Relaxed structures from a DFT study of Hf(NEtMe)4 adsorbed on bare C54-TiSi2(001)

They can include metastable forms and reference structures, such as a clean host or a free molecule. Learned potentials proposed many of the starting structures, and made any amorphous part.

A slab (C12H32HfN4Si64Ti32), relaxed in r2SCAN+rVV10 with the first 48 atoms held:
145
Lattice="12.5473 0 0 -1.763 12.492 0 0 0 30" pbc="T T F"
Si 4.962 0.254 5
Ti 2.242 0.781 5
Si 12.07 1.307 5
Si 9.447 1.816 5
Ti 6.727 2.342 5
Si 4.008 2.869 5
Si 1.384 3.377 5
Ti 11.212 3.904 5
Si 8.493 4.43 5
Si 5.869 4.939 5
Ti 3.15 5.465 5
Si 0.43 5.992 5
Si 10.354 6.5 5
Ti 7.635 7.027 5
Si 4.915 7.553 5
Si 2.292 8.062 5
Ti -0.428 8.588 5
Si 9.4 9.115 5
Si 6.776 9.623 5
Ti 4.057 10.15 5
Si 1.337 10.676 5
Si -1.286 11.184 5
Ti 8.542 11.711 5
Si 5.822 12.238 5
Ti 0 0 7.127
Si 9.828 0.527 7.127
Si 7.204 1.035 7.127
Ti 4.485 1.562 7.127
Si 1.765 2.088 7.127
Si 11.689 2.596 7.127
Ti 8.97 3.123 7.127
Si 6.25 3.65 7.127
Si 3.627 4.158 7.127
Ti 0.907 4.684 7.127
Si 10.735 5.211 7.127
Si 8.112 5.719 7.127
Ti 5.392 6.246 7.127
Si 2.673 6.773 7.127
Si 0.049 7.281 7.127
Ti 9.877 7.808 7.127
Si 7.157 8.334 7.127
Si 4.534 8.842 7.127
Ti 1.815 9.369 7.127
Si -0.905 9.896 7.127
Si 9.019 10.404 7.127
Ti 6.299 10.931 7.127
Si 3.58 11.457 7.127
Si 0.956 11.965 7.127
Ti 6.261 0 9.246
Si 0.901 1.072 9.243
Si 8.069 2.048 9.241
Ti 2.709 3.123 9.245
Si 6.285 7.319 9.232
Si 0.896 8.306 9.239
Si 7.237 11.948 9.243
Si 3.545 0.571 9.282
Ti 10.767 1.557 9.303
Si 5.431 2.55 9.285
Si -0.038 3.683 9.253
Si 9.88 4.195 9.301
Ti 7.172 4.68 9.331
Si 4.485 5.18 9.259
Si 1.846 5.662 9.275
Ti -0.883 6.254 9.29
Ti 8.089 9.361 9.272
Si 5.36 9.956 9.287
Si 2.722 10.436 9.256
Ti 0.034 10.925 9.349
Si 9.877 11.413 9.295
Si 8.955 6.767 9.351
Ti 3.599 7.807 9.353
Si 10.809 8.814 9.378
Si 7.69 3.147 11.331
Si -0.256 4.949 11.34
Si 6.664 6.22 11.305
Si 0.593 9.399 11.342
Si 7.542 10.728 11.3
Si -0.436 12.488 11.349
Si 11.309 0.143 11.377
Ti 8.589 0.746 11.386
Ti 0.392 2.385 11.38
Si 10.255 2.966 11.375
Ti 5.007 3.848 11.374
Si 4.147 6.283 11.404
Ti 1.509 7.008 11.359
Si 8.526 8.075 11.434
Ti 5.753 8.618 11.378
Si 3.119 9.356 11.41
Ti 2.219 11.774 11.37
Si 5.899 1.179 11.48
Si 3.102 1.952 11.475
Si 2.299 4.326 11.469
Si 4.94 11.298 11.468
Ti 9.404 5.463 11.623
Si 11.303 7.47 11.572
Ti 10.291 10.099 11.627
H 6.82 9.243 13.342
H 6.626 4.441 13.463
N 10.376 10.018 13.75
H -0.48 11.298 13.68
H 11.604 5.337 13.84
N 9.469 5.445 13.778
H 8.403 10.76 13.94
H 10.787 3.787 14.044
Hf 9.734 7.776 14.028
H -0.122 9.606 13.969
H 5.856 7.948 14.13
H 6.778 6.058 14.159
C -0.819 10.404 14.234
C 10.732 4.858 14.284
C 6.978 5.003 14.335
H 0.059 7.324 14.258
C 6.606 8.745 14.307
H 9.656 11.949 14.297
C 9.378 10.891 14.402
H 8.624 3.65 14.465
C 8.445 4.73 14.59
H 5.119 10.24 14.721
N 7.857 8.163 14.766
H 6.39 4.67 15.193
C 5.977 9.79 15.224
C -0.114 7.342 15.341
H 10.795 4.974 15.371
H 6.687 10.584 15.463
H 9.277 10.664 15.47
H 8.659 4.937 15.649
N 11.028 7.581 15.643
H 0.247 6.381 15.733
C -0.685 10.731 15.717
H 0.522 8.134 15.765
H 0.377 10.821 15.958
H -1.158 11.68 15.968
C 7.694 7.609 16.108
H 6.788 6.992 16.178
H 5.625 9.35 16.158
H -1.114 9.953 16.342
H 8.533 6.959 16.365
H 7.631 8.384 16.882
C 10.844 7.69 17.086
H 9.937 8.261 17.299
H 9.927 5.76 17.514
H -0.874 8.277 17.509
H 11.685 5.762 17.646
C 10.787 6.355 17.827
H 10.71 6.522 18.904

A slab (C12H32HfN4Si64Ti32), relaxed in r2SCAN+rVV10 with the first 48 atoms held:
145
Lattice="12.5473 0 0 -1.763 12.492 0 0 0 30" pbc="T T F"
Si 4.962 0.254 5
Ti 2.242 0.781 5
Si 12.07 1.307 5
Si 9.447 1.816 5
Ti 6.727 2.342 5
Si 4.008 2.869 5
Si 1.384 3.377 5
Ti 11.212 3.904 5
Si 8.493 4.43 5
Si 5.869 4.939 5
Ti 3.15 5.465 5
Si 0.43 5.992 5
Si 10.354 6.5 5
Ti 7.635 7.027 5
Si 4.915 7.553 5
Si 2.292 8.062 5
Ti -0.428 8.588 5
Si 9.4 9.115 5
Si 6.776 9.623 5
Ti 4.057 10.15 5
Si 1.337 10.676 5
Si -1.286 11.184 5
Ti 8.542 11.711 5
Si 5.822 12.238 5
Ti 0 0 7.127
Si 9.828 0.527 7.127
Si 7.204 1.035 7.127
Ti 4.485 1.562 7.127
Si 1.765 2.088 7.127
Si 11.689 2.596 7.127
Ti 8.97 3.123 7.127
Si 6.25 3.65 7.127
Si 3.627 4.158 7.127
Ti 0.907 4.684 7.127
Si 10.735 5.211 7.127
Si 8.112 5.719 7.127
Ti 5.392 6.246 7.127
Si 2.673 6.773 7.127
Si 0.049 7.281 7.127
Ti 9.877 7.808 7.127
Si 7.157 8.334 7.127
Si 4.534 8.842 7.127
Ti 1.815 9.369 7.127
Si -0.905 9.896 7.127
Si 9.019 10.404 7.127
Ti 6.299 10.931 7.127
Si 3.58 11.457 7.127
Si 0.956 11.965 7.127
Si 3.531 0.526 9.249
Si 8.081 2.017 9.233
Si 1.84 5.727 9.245
Ti -0.879 6.255 9.245
Si 6.316 7.309 9.246
Ti 8.082 9.372 9.232
Si 2.744 10.422 9.249
Si 9.873 11.443 9.248
Ti 4.516 12.469 9.239
Si 0.898 1.097 9.298
Ti 10.743 1.585 9.343
Si 5.421 2.527 9.273
Ti 2.721 3.116 9.302
Si -0.032 3.681 9.346
Si 4.483 5.21 9.254
Si 8.955 6.795 9.338
Ti 3.611 7.811 9.325
Si 0.894 8.33 9.266
Si 10.81 8.817 9.276
Si 5.356 9.932 9.285
Ti 0.019 10.942 9.319
Si 7.243 11.913 9.283
Si 9.884 4.191 9.382
Ti 7.166 4.675 9.355
Si 11.229 0.072 11.331
Si 7.602 3.049 11.323
Ti 5.006 3.868 11.323
Si 2.179 4.542 11.314
Ti 8.535 0.689 11.385
Si 3.357 1.721 11.355
Si -0.427 5.095 11.446
Si 6.666 6.203 11.35
Si 4.148 6.321 11.407
Ti 1.456 7.036 11.398
Si 11.237 7.561 11.36
Si 8.504 8.208 11.433
Ti 5.78 8.622 11.39
Si 3.084 9.278 11.368
Si 0.521 9.476 11.388
Ti 10.385 10.138 11.39
Si 7.651 10.572 11.446
Si 4.898 11.244 11.434
Ti 2.195 11.701 11.39
Si -0.501 12.409 11.379
Si 5.851 1.123 11.506
Si 10.179 2.959 11.531
Ti 0.381 2.412 11.621
Ti 9.445 5.613 11.666
H 1.414 5.966 13.444
H 8.094 3.791 13.671
N 0.389 2.5 13.752
N 9.328 5.532 13.788
H 9.947 8.57 13.804
H 11.577 0.876 13.882
H 2.454 2.087 13.935
H 2.037 3.792 13.917
H 9.08 1.882 13.988
Hf 11.269 4.145 13.957
H 7.214 5.298 13.972
H 0.715 0.444 14.202
C 8.142 4.747 14.189
C -0.048 1.221 14.349
C 1.725 2.822 14.313
H 0.731 7.401 14.274
H 11.234 7.475 14.314
C 1.077 6.36 14.422
H 8.224 7.156 14.534
C 10.245 7.848 14.565
C 9.229 6.726 14.679
N -0.034 5.523 14.854
H 3.069 7.019 14.876
C 9.301 1.921 15.061
N 10.295 2.94 15.342
H 8.169 4.537 15.266
C 2.299 6.394 15.334
H 9.662 0.925 15.362
H 12.305 1.319 15.419
H 2.714 5.396 15.482
H 10.299 8.377 15.52
H 8.346 2.092 15.576
H 9.235 6.35 15.713
C 1.835 2.844 15.834
H 2.851 3.135 16.109
C -0.444 5.865 16.211
H 1.648 1.866 16.277
H 1.148 3.568 16.272
H 2.065 6.818 16.312
H -0.519 6.952 16.344
H 11.114 5.455 16.435
C 10.687 2.881 16.745
H 11.635 3.407 16.886
H 10.889 1.833 17.023
H 0.246 5.485 16.977
H 9.453 4.502 17.508
H 8.706 2.911 17.649
C 9.653 3.448 17.717
H 10.01 3.367 18.746

A slab (C12H32HfN4Si64Ti32), relaxed in r2SCAN+rVV10 with the first 48 atoms held:
145
Lattice="12.5473 0 0 -1.763 12.492 0 0 0 30" pbc="T T F"
Si 4.962 0.254 5
Ti 2.242 0.781 5
Si 12.07 1.307 5
Si 9.447 1.816 5
Ti 6.727 2.342 5
Si 4.008 2.869 5
Si 1.384 3.377 5
Ti 11.212 3.904 5
Si 8.493 4.43 5
Si 5.869 4.939 5
Ti 3.15 5.465 5
Si 0.43 5.992 5
Si 10.354 6.5 5
Ti 7.635 7.027 5
Si 4.915 7.553 5
Si 2.292 8.062 5
Ti -0.428 8.588 5
Si 9.4 9.115 5
Si 6.776 9.623 5
Ti 4.057 10.15 5
Si 1.337 10.676 5
Si -1.286 11.184 5
Ti 8.542 11.711 5
Si 5.822 12.238 5
Ti 0 0 7.127
Si 9.828 0.527 7.127
Si 7.204 1.035 7.127
Ti 4.485 1.562 7.127
Si 1.765 2.088 7.127
Si 11.689 2.596 7.127
Ti 8.97 3.123 7.127
Si 6.25 3.65 7.127
Si 3.627 4.158 7.127
Ti 0.907 4.684 7.127
Si 10.735 5.211 7.127
Si 8.112 5.719 7.127
Ti 5.392 6.246 7.127
Si 2.673 6.773 7.127
Si 0.049 7.281 7.127
Ti 9.877 7.808 7.127
Si 7.157 8.334 7.127
Si 4.534 8.842 7.127
Ti 1.815 9.369 7.127
Si -0.905 9.896 7.127
Si 9.019 10.404 7.127
Ti 6.299 10.931 7.127
Si 3.58 11.457 7.127
Si 0.956 11.965 7.127
Si 3.591 0.488 9.231
Ti 7.168 4.685 9.245
Si 1.807 5.759 9.241
Si 8.975 6.737 9.243
Ti 3.616 7.807 9.247
Si 0.877 8.352 9.243
Si 7.217 11.995 9.238
Si 0.921 1.042 9.35
Ti 10.76 1.554 9.289
Si 8.03 2.146 9.276
Si 5.392 2.628 9.259
Ti 2.705 3.127 9.331
Si -0.004 3.613 9.301
Si 9.915 4.124 9.254
Si 4.446 5.257 9.285
Ti 11.657 6.251 9.303
Si 6.332 7.237 9.282
Si 10.784 8.887 9.295
Ti 8.08 9.375 9.35
Si 5.392 9.864 9.256
Si 2.753 10.344 9.287
Ti 0.025 10.939 9.273
Ti 6.278 0.001 9.352
Si 9.851 11.486 9.378
Si 3.212 1.586 11.303
Si 10.134 2.858 11.342
Si 2.188 4.661 11.332
Si 0.569 9.57 11.3
Si 7.519 10.901 11.341
Ti 8.367 0.8 11.36
Si 5.729 1.523 11.404
Ti 4.869 3.959 11.374
Si -0.378 4.842 11.374
Ti 9.484 5.422 11.379
Ti 1.288 7.062 11.386
Si 11.114 7.665 11.377
Si 8.548 7.812 11.35
Ti 5.894 8.526 11.37
Si 4.992 10.943 11.409
Ti 2.359 11.681 11.379
Si -0.416 12.226 11.432
Si 7.578 3.482 11.469
Si 6.774 5.855 11.476
Si 3.978 6.628 11.48
Si 3.173 9.002 11.468
Si 11.121 0.342 11.572
Ti 0.474 2.347 11.623
Ti 10.369 10.202 11.627
H 1.286 11.048 13.337
H 3.265 3.356 13.459
H 8.576 9.017 13.68
N 10.275 10.286 13.749
N 0.416 2.367 13.777
H 10.829 2.493 13.84
H -0.305 9.532 13.942
Hf 0.138 0.035 14.025
H 11.658 4.035 14.043
H 8.229 10.712 13.966
H 2.253 12.342 14.124
H 9.814 0.508 14.244
H 3.104 1.739 14.153
C 8.92 9.909 14.233
C 2.911 2.795 14.331
C 11.705 2.964 14.283
H 10.982 8.351 14.3
C 1.501 11.546 14.301
C -1.281 9.408 14.404
H 1.273 4.156 14.464
C 1.445 3.076 14.588
H 2.985 10.049 14.716
N 0.251 12.131 14.76
H 3.501 3.124 15.189
C 2.128 10.501 15.219
C 9.983 0.491 15.327
H 11.641 2.849 15.37
H -1.179 9.635 15.472
H 1.416 9.709 15.458
N 11.385 0.243 15.634
H 1.232 2.869 15.646
H 9.628 1.456 15.715
C 8.781 9.587 15.716
H 7.576 12.198 15.751
H 9.248 8.635 15.97
H 7.719 9.504 15.956
C 2.174 0.189 16.103
H 3.081 0.805 16.178
H 2.48 10.94 16.153
H 9.215 10.364 16.34
H 1.335 0.839 16.36
H 0.471 11.904 16.876
C 11.563 0.137 17.077
H 10.703 12.053 17.297
H -0.056 2.062 17.505
H 8.965 12.049 17.5
H 10.733 2.073 17.627
C 11.625 1.474 17.815
H 11.696 1.309 18.892

A slab (C12H32HfN4Si64Ti32), relaxed in r2SCAN+rVV10 with the first 48 atoms held:
145
Lattice="12.5473 0 0 -1.763 12.492 0 0 0 30" pbc="T T F"
Si 4.962 0.254 5
Ti 2.242 0.781 5
Si 12.07 1.307 5
Si 9.447 1.816 5
Ti 6.727 2.342 5
Si 4.008 2.869 5
Si 1.384 3.377 5
Ti 11.212 3.904 5
Si 8.493 4.43 5
Si 5.869 4.939 5
Ti 3.15 5.465 5
Si 0.43 5.992 5
Si 10.354 6.5 5
Ti 7.635 7.027 5
Si 4.915 7.553 5
Si 2.292 8.062 5
Ti -0.428 8.588 5
Si 9.4 9.115 5
Si 6.776 9.623 5
Ti 4.057 10.15 5
Si 1.337 10.676 5
Si -1.286 11.184 5
Ti 8.542 11.711 5
Si 5.822 12.238 5
Ti 0 0 7.127
Si 9.828 0.527 7.127
Si 7.204 1.035 7.127
Ti 4.485 1.562 7.127
Si 1.765 2.088 7.127
Si 11.689 2.596 7.127
Ti 8.97 3.123 7.127
Si 6.25 3.65 7.127
Si 3.627 4.158 7.127
Ti 0.907 4.684 7.127
Si 10.735 5.211 7.127
Si 8.112 5.719 7.127
Ti 5.392 6.246 7.127
Si 2.673 6.773 7.127
Si 0.049 7.281 7.127
Ti 9.877 7.808 7.127
Si 7.157 8.334 7.127
Si 4.534 8.842 7.127
Ti 1.815 9.369 7.127
Si -0.905 9.896 7.127
Si 9.019 10.404 7.127
Ti 6.299 10.931 7.127
Si 3.58 11.457 7.127
Si 0.956 11.965 7.127
Si 9.87 4.203 9.233
Si 4.481 5.173 9.22
Ti 8.082 9.366 9.245
Ti 4.519 12.487 9.244
Si 3.532 0.561 9.258
Si 0.9 1.102 9.312
Ti 10.752 1.554 9.315
Si 8.066 2.051 9.251
Si 5.423 2.534 9.28
Ti 2.696 3.128 9.272
Ti 7.176 4.68 9.346
Ti 11.656 6.251 9.252
Si 8.939 6.822 9.306
Si 6.305 7.308 9.254
Ti 3.618 7.811 9.325
Si 0.913 8.278 9.296
Si 10.822 8.799 9.273
Si 5.358 9.938 9.282
Si 2.719 10.428 9.257
Ti 0.023 10.943 9.34
Si 9.883 11.428 9.257
Si 7.244 11.916 9.281
Si -0.017 3.672 9.367
Si 1.838 5.716 9.353
Si 3.322 1.815 11.349
Si 10.219 3.035 11.274
Si 4.176 6.296 11.286
Si 11.237 0.029 11.37
Ti 8.57 0.716 11.371
Si 7.682 3.136 11.39
Ti 5.065 3.894 11.356
Si 2.264 4.402 11.449
Ti 9.32 5.456 11.435
Si 6.698 6.221 11.4
Si 11.145 7.536 11.376
Ti 5.796 8.643 11.371
Si 3.122 9.331 11.379
Si 0.572 9.471 11.377
Ti 10.412 10.113 11.384
Ti 2.193 11.745 11.38
Si -0.516 12.432 11.414
Si 5.873 1.182 11.477
Si -0.493 5.112 11.455
Si 8.514 8.2 11.473
Si 7.698 10.562 11.466
Si 4.897 11.302 11.466
Ti 1.41 6.965 11.647
Ti 0.415 2.454 11.658
H 9.761 4.467 13.319
H 9.328 6.249 13.463
H 10.144 1.988 13.563
H 3.638 7.359 13.597
H 3.88 4.872 13.672
N 0.415 2.652 13.885
H 2.535 2.909 13.94
N 1.632 6.684 13.852
C 9.694 5.336 14
H 12.205 0.696 14.143
H 2.004 1.242 14.142
H -0.11 7.877 14.088
Hf 0.307 4.9 14.156
H 1.401 8.776 14.237
C 3.05 6.768 14.316
C 1.763 2.283 14.391
C 0.908 7.825 14.471
C 12.045 1.693 14.577
C 10.565 2.006 14.573
C 3.762 5.458 14.589
H 8.886 5.085 14.704
N 10.945 5.56 14.674
H 10.549 8.294 14.903
H 10.341 2.983 15.004
H 4.759 5.664 14.985
H 10.041 1.247 15.159
H 3.069 7.367 15.234
H 8.982 7.571 15.248
H 3.221 4.841 15.306
H 1.811 2.401 15.48
H -0.176 1.618 15.621
H 0.869 7.726 15.563
C 9.998 7.692 15.629
C 10.687 6.352 15.885
N 0.821 4.833 16.18
H 11.681 3.568 16.349
H -0.912 6.523 16.394
H 2.225 6.33 16.546
H 10.056 5.766 16.574
H 9.933 8.256 16.561
C -0.046 3.951 16.955
C 1.631 5.611 17.102
H 0.486 3.089 17.377
H 3.203 4.136 17.394
H -0.501 4.495 17.797
H 0.968 6.203 17.76
C 2.564 4.789 17.992
H 3.206 5.453 18.575
H 2.011 4.166 18.696

The free adsorbate (C12H32HfN4), relaxed in r2SCAN+rVV10:
49
C12H32HfN4
Hf 0.3 -0.286 -0.232
C 1.073 -0.201 3.656
C 1.637 0.18 2.29
N 1.533 -0.856 1.272
C 2.332 -2.031 1.534
H 1.621 -1.038 4.091
H 1.145 0.639 4.349
H 0.023 -0.487 3.567
H 2.687 0.497 2.402
H 1.096 1.073 1.933
H 2.289 -2.702 0.675
H 3.387 -1.769 1.706
H 1.99 -2.594 2.412
C -2.701 2.086 1.175
C -2.506 0.994 0.126
N -1.589 -0.06 0.526
C -2.156 -0.964 1.505
H -1.745 2.563 1.402
H -3.108 1.682 2.104
H -3.391 2.852 0.816
H -3.485 0.558 -0.133
H -2.128 1.461 -0.792
H -2.439 -0.464 2.442
H -1.435 -1.742 1.769
H -3.058 -1.464 1.117
C 1.571 3.685 -0.218
C 2.037 2.325 -0.732
N 0.959 1.429 -1.102
C 0.257 1.82 -2.311
H 0.927 3.56 0.656
H 1.006 4.23 -0.976
H 2.424 4.303 0.068
H 2.706 2.476 -1.595
H 2.638 1.837 0.042
H -0.462 1.044 -2.602
H 0.95 1.945 -3.156
H -0.309 2.755 -2.203
C -1.975 -2.718 -2.3
C -0.703 -2.871 -1.47
N 0.24 -1.773 -1.618
C 0.958 -1.791 -2.876
H -2.645 -3.566 -2.146
H -1.753 -2.659 -3.367
H -2.498 -1.805 -2.007
H -0.205 -3.821 -1.723
H -0.986 -2.952 -0.413
H 0.297 -1.698 -3.75
H 1.528 -2.723 -2.997
H 1.668 -0.962 -2.918

A slab (C12H32HfN4Si64Ti32), relaxed in rev-vdW-DF2 with the first 48 atoms held:
145
Lattice="12.6175 0 0 -1.7729 12.5619 0 0 0 30.168" pbc="T T F"
Si 4.99 0.255 5.028
Ti 2.255 0.785 5.028
Si 12.138 1.314 5.028
Si 9.5 1.826 5.028
Ti 6.765 2.355 5.028
Si 4.03 2.885 5.028
Si 1.392 3.396 5.028
Ti 11.275 3.926 5.028
Si 8.541 4.455 5.028
Si 5.902 4.967 5.028
Ti 3.168 5.496 5.028
Si 0.432 6.026 5.028
Si 10.412 6.536 5.028
Ti 7.678 7.066 5.028
Si 4.942 7.595 5.028
Si 2.305 8.107 5.028
Ti -0.43 8.636 5.028
Si 9.453 9.166 5.028
Si 6.814 9.677 5.028
Ti 4.08 10.207 5.028
Si 1.344 10.736 5.028
Si -1.293 11.247 5.028
Ti 8.59 11.777 5.028
Si 5.855 12.306 5.028
Ti 0 0 7.167
Si 9.883 0.53 7.167
Si 7.244 1.041 7.167
Ti 4.51 1.571 7.167
Si 1.775 2.1 7.167
Si 11.755 2.611 7.167
Ti 9.02 3.141 7.167
Si 6.285 3.67 7.167
Si 3.647 4.181 7.167
Ti 0.912 4.71 7.167
Si 10.795 5.24 7.167
Si 8.157 5.751 7.167
Ti 5.422 6.281 7.167
Si 2.688 6.811 7.167
Si 0.049 7.322 7.167
Ti 9.932 7.852 7.167
Si 7.197 8.381 7.167
Si 4.559 8.892 7.167
Ti 1.825 9.421 7.167
Si -0.91 9.951 7.167
Si 9.069 10.462 7.167
Ti 6.334 10.992 7.167
Si 3.6 11.521 7.167
Si 0.961 12.032 7.167
Ti 6.298 0 9.301
Si 3.574 0.57 9.332
Si 0.902 1.07 9.295
Ti 10.828 1.565 9.349
Si 8.12 2.068 9.295
Si 5.454 2.567 9.335
Ti 2.725 3.139 9.3
Si -0.028 3.697 9.3
Si 4.513 5.216 9.311
Si 1.855 5.696 9.32
Ti -0.886 6.288 9.342
Si 6.316 7.354 9.283
Si 0.908 8.357 9.289
Ti 8.132 9.413 9.324
Si 5.395 10.008 9.333
Si 2.736 10.484 9.308
Si 7.27 12.016 9.296
Si 9.931 4.214 9.357
Ti 7.212 4.708 9.373
Si 9.017 6.805 9.403
Ti 3.62 7.849 9.396
Si 10.86 8.867 9.425
Ti 0.036 10.983 9.393
Si 9.939 11.482 9.35
Si 11.366 0.162 11.445
Ti 8.627 0.757 11.439
Ti 0.409 2.39 11.43
Si 10.327 2.969 11.445
Si 7.733 3.188 11.398
Ti 5.032 3.883 11.426
Si -0.27 4.957 11.4
Si 6.719 6.244 11.37
Ti 1.504 7.043 11.407
Ti 5.797 8.664 11.428
Si 0.585 9.459 11.408
Si 7.597 10.793 11.371
Ti 2.239 11.824 11.424
Si -0.43 12.537 11.413
Si 5.903 1.195 11.542
Si 3.154 1.95 11.536
Si 2.305 4.369 11.528
Si 4.171 6.345 11.469
Si 8.577 8.121 11.5
Si 3.138 9.38 11.473
Si 4.98 11.346 11.53
Si 11.35 7.526 11.624
Ti 9.465 5.494 11.681
Ti 10.338 10.156 11.677
H 6.882 9.267 13.407
H 6.699 4.464 13.531
H -0.51 11.41 13.723
N 9.557 5.466 13.838
N 10.43 10.098 13.805
H 11.702 5.359 13.871
H -0.122 9.712 14.014
H 8.438 10.819 13.981
H 10.881 3.797 14.088
Hf 9.82 7.825 14.078
H 6.862 6.091 14.234
H 0.113 7.396 14.221
H 5.927 7.967 14.224
C 10.829 4.877 14.331
C -0.836 10.505 14.285
H 9.682 12.034 14.338
C 7.061 5.027 14.409
C 6.678 8.777 14.388
H 8.71 3.661 14.531
C 9.417 10.964 14.452
C 8.533 4.75 14.659
N 7.941 8.205 14.843
H 5.165 10.263 14.798
H 6.47 4.692 15.276
C -0.035 7.399 15.316
C 6.043 9.83 15.301
H 10.908 4.992 15.425
H 6.746 10.647 15.521
H 9.313 10.743 15.529
H 8.754 4.956 15.725
H 0.345 6.427 15.689
N 11.18 7.626 15.654
H 0.613 8.194 15.739
C -0.697 10.84 15.77
H 0.373 10.944 16.007
H -1.182 11.793 16.022
C 7.804 7.661 16.196
H 6.893 7.04 16.289
H 5.706 9.396 16.253
H 8.654 7.007 16.444
H -1.116 10.057 16.41
H 7.755 8.448 16.971
C 11.023 7.728 17.105
H 10.105 8.288 17.343
H -0.76 8.332 17.516
H -0.709 5.8 17.649
H 10.134 5.778 17.562
C 11.002 6.388 17.851
H 10.95 6.561 18.937

A slab (C12H32HfN4Si64Ti32), relaxed in vdW-DF2 with the first 48 atoms held:
145
Lattice="12.8861 0 0 -1.8106 12.8293 0 0 0 30.81" pbc="T T F"
Si 5.096 0.261 5.135
Ti 2.303 0.802 5.135
Si 12.396 1.342 5.135
Si 9.702 1.865 5.135
Ti 6.909 2.405 5.135
Si 4.116 2.946 5.135
Si 1.421 3.468 5.135
Ti 11.515 4.009 5.135
Si 8.722 4.55 5.135
Si 6.028 5.072 5.135
Ti 3.235 5.613 5.135
Si 0.442 6.154 5.135
Si 10.634 6.676 5.135
Ti 7.841 7.217 5.135
Si 5.048 7.757 5.135
Si 2.354 8.28 5.135
Ti -0.44 8.82 5.135
Si 9.654 9.361 5.135
Si 6.959 9.883 5.135
Ti 4.166 10.424 5.135
Si 1.373 10.964 5.135
Si -1.321 11.486 5.135
Ti 8.773 12.027 5.135
Si 5.979 12.568 5.135
Ti 0 0 7.319
Si 10.093 0.541 7.319
Si 7.399 1.063 7.319
Ti 4.606 1.604 7.319
Si 1.813 2.144 7.319
Si 12.005 2.666 7.319
Ti 9.212 3.207 7.319
Si 6.419 3.749 7.319
Si 3.725 4.27 7.319
Ti 0.931 4.811 7.319
Si 11.025 5.352 7.319
Si 8.331 5.873 7.319
Ti 5.538 6.415 7.319
Si 2.745 6.956 7.319
Si 0.05 7.478 7.319
Ti 10.144 8.019 7.319
Si 7.35 8.559 7.319
Si 4.656 9.081 7.319
Ti 1.864 9.622 7.319
Si -0.929 10.163 7.319
Si 9.262 10.685 7.319
Ti 6.469 11.226 7.319
Si 3.677 11.766 7.319
Si 0.982 12.288 7.319
Si -0.006 3.752 9.428
Si 6.476 7.459 9.447
Si 7.411 12.272 9.444
Si 3.796 0.503 9.497
Si 0.841 1.07 9.482
Ti 11.041 1.608 9.547
Si 8.366 2.127 9.478
Si 5.406 2.708 9.49
Ti 7.347 4.818 9.51
Si 4.526 5.418 9.498
Si 1.896 5.809 9.502
Ti 11.973 6.436 9.537
Ti 3.703 8.015 9.539
Si 0.912 8.583 9.451
Ti 8.306 9.611 9.514
Si 5.504 10.226 9.493
Si 2.864 10.62 9.497
Ti 0.05 11.219 9.511
Ti 6.448 0.017 9.617
Ti 2.754 3.196 9.627
Si 10.056 4.29 9.611
Si 9.248 6.955 9.601
Si 11.049 9.075 9.614
Si 10.215 11.749 9.593
Si 2.292 0.686 11.402
Si 6.908 2.507 11.382
Si -0.562 4.819 11.499
Ti 1.387 7.223 11.527
Ti 6.034 8.826 11.529
Si 7.935 11.182 11.535
Ti 8.839 0.769 11.616
Ti 0.375 2.436 11.611
Ti 4.944 4.1 11.61
Si 6.97 6.312 11.562
Si 0.496 9.748 11.579
Ti 2.456 11.934 11.618
Si 11.792 0.177 11.678
Si 10.297 3.047 11.711
Si 4.462 6.663 11.731
Si 8.727 8.208 11.723
Si 3.003 9.371 11.723
Si 11.607 7.859 11.807
Si 5.466 11.339 11.794
Si 1.894 4.712 11.85
Ti 9.807 5.712 11.935
Ti 10.462 10.332 11.908
Si 6.3 0.472 12.6
Si 2.913 2.742 12.584
H 7.323 4.398 13.708
H 7.08 9.286 13.897
H -0.8 11.805 13.863
H -0.711 5.715 14.141
N 10.016 5.665 14.133
N 10.495 10.383 14.087
H 11.483 4.102 14.346
H -0.282 10.176 14.265
H 8.457 10.983 14.321
Hf 10.056 8.07 14.438
C -1.031 10.934 14.491
C 7.555 4.921 14.637
C 11.359 5.162 14.6
H 7.204 5.949 14.557
H 0.217 7.846 14.589
H 9.615 12.288 14.563
H 6.189 7.979 14.694
C 9.431 11.22 14.738
H 9.352 3.784 14.852
C 6.896 8.809 14.867
C 9.049 4.835 14.958
H 5.336 10.256 15.268
H 6.993 4.429 15.437
N 8.187 8.261 15.354
H 11.45 5.264 15.686
C 0.046 7.852 15.669
C 6.206 9.842 15.786
H 9.386 11.048 15.819
H 9.204 5.087 16.016
N 11.489 7.981 15.974
H 6.878 10.666 16.037
C -0.864 11.381 15.96
H 0.48 6.927 16.07
H 0.613 8.696 16.089
H 0.196 11.589 16.134
H -1.415 12.298 16.171
H 7.115 6.964 16.672
C 7.997 7.619 16.679
H 5.856 9.387 16.714
H -1.183 10.614 16.663
H 8.854 7.001 16.942
C 11.279 8.125 17.435
H 7.861 8.355 17.48
H 10.295 8.564 17.615
H -0.876 8.845 17.831
H 10.662 6.08 17.936
H -0.491 6.364 18.122
C 11.409 6.815 18.245
H 11.265 7.02 19.309
